Relaxed surfaces of YTh2GeSi4 (Cmcm)

Miller indices refer to the conventional cell with roughly a = 4.2 Å, b = 40.3 Å, c = 4.0 Å. A slab's termination, or an adsorbate's site, needn't be the most stable one. Unless it was free, the lattice is the bulk crystal's, which may come from another functional.

A (010) slab (2 Ge, 8 Si, 4 Th and 2 Y atoms), relaxed in RPBE:
16
Lattice="4.1056 0 0 0 4.232 0 0 0 32.888" pbc="T T F"
Y 3.079 0 7.911
Ge 1.026 2.116 8.122
Si 3.079 2.116 9.888
Th 1.026 0 11.093
Si 3.079 2.116 12.255
Si 1.026 2.116 13.458
Th 3.079 0 14.661
Si 1.026 2.116 15.844
Si 3.079 2.116 17.044
Th 1.026 0 18.227
Si 3.079 2.116 19.43
Si 1.026 2.116 20.633
Th 3.079 0 21.795
Si 1.026 2.116 23
Ge 3.079 2.116 24.766
Y 1.026 0 24.977

A (010) slab with N added as an adsorbate (4 Ge, 1 N, 16 Si, 8 Th and 4 Y atoms), relaxed in RPBE with the first 24 atoms held:
33
Lattice="4.1056 4.232 0 -4.1056 4.232 0 0 0 32.888" pbc="T T F"
Y -1.026 4.232 6.661
Y 3.079 4.232 6.661
Ge 1.026 2.116 6.872
Ge 1.026 6.348 6.872
Si -1.026 2.116 8.638
Si -1.026 6.348 8.638
Th -3.079 4.232 9.843
Th 1.026 4.232 9.843
Si -1.026 2.116 11.005
Si -1.026 6.348 11.005
Si 1.026 2.116 12.208
Si 1.026 6.348 12.208
Th -1.026 4.232 13.411
Th 3.079 4.232 13.411
Si 1.026 2.116 14.594
Si 1.026 6.348 14.594
Si -1.026 2.116 15.794
Si -1.026 6.348 15.794
Th -3.079 4.232 16.977
Th 1.026 4.232 16.977
Si -1.026 2.116 18.18
Si -1.026 6.348 18.18
Si 1.026 2.116 19.383
Si 1.026 6.348 19.383
Th -1.026 4.212 20.476
Th 3.081 4.285 20.516
Si 1.208 2.181 21.802
Si 0.854 6.408 21.8
Ge -1.024 2.097 23.032
Y -2.865 4.368 23.912
Y 0.81 4.372 23.917
Ge -1.034 6.742 24.635
N -1.029 4.934 24.963

A (010) slab (4 Ge, 16 Si, 8 Th and 4 Y atoms), relaxed in RPBE with the first 24 atoms held:
32
Lattice="4.1056 4.232 0 -4.1056 4.232 0 0 0 32.888" pbc="T T F"
Y -1.026 4.232 6.661
Y 3.079 4.232 6.661
Ge 1.026 2.116 6.872
Ge 1.026 6.348 6.872
Si -1.026 2.116 8.638
Si -1.026 6.348 8.638
Th -3.079 4.232 9.843
Th 1.026 4.232 9.843
Si -1.026 2.116 11.005
Si -1.026 6.348 11.005
Si 1.026 2.116 12.208
Si 1.026 6.348 12.208
Th -1.026 4.232 13.411
Th 3.079 4.232 13.411
Si 1.026 2.116 14.594
Si 1.026 6.348 14.594
Si -1.026 2.116 15.794
Si -1.026 6.348 15.794
Th -3.079 4.232 16.977
Th 1.026 4.232 16.977
Si -1.026 2.116 18.18
Si -1.026 6.348 18.18
Si 1.026 2.116 19.383
Si 1.026 6.348 19.383
Th -1.027 4.222 20.541
Th 3.079 4.243 20.54
Si 1.105 2.116 21.759
Si 0.946 6.348 21.759
Ge -1.027 2.116 23.334
Y -3.079 4.233 23.733
Y 1.026 4.232 23.733
Ge -1.027 6.349 23.767
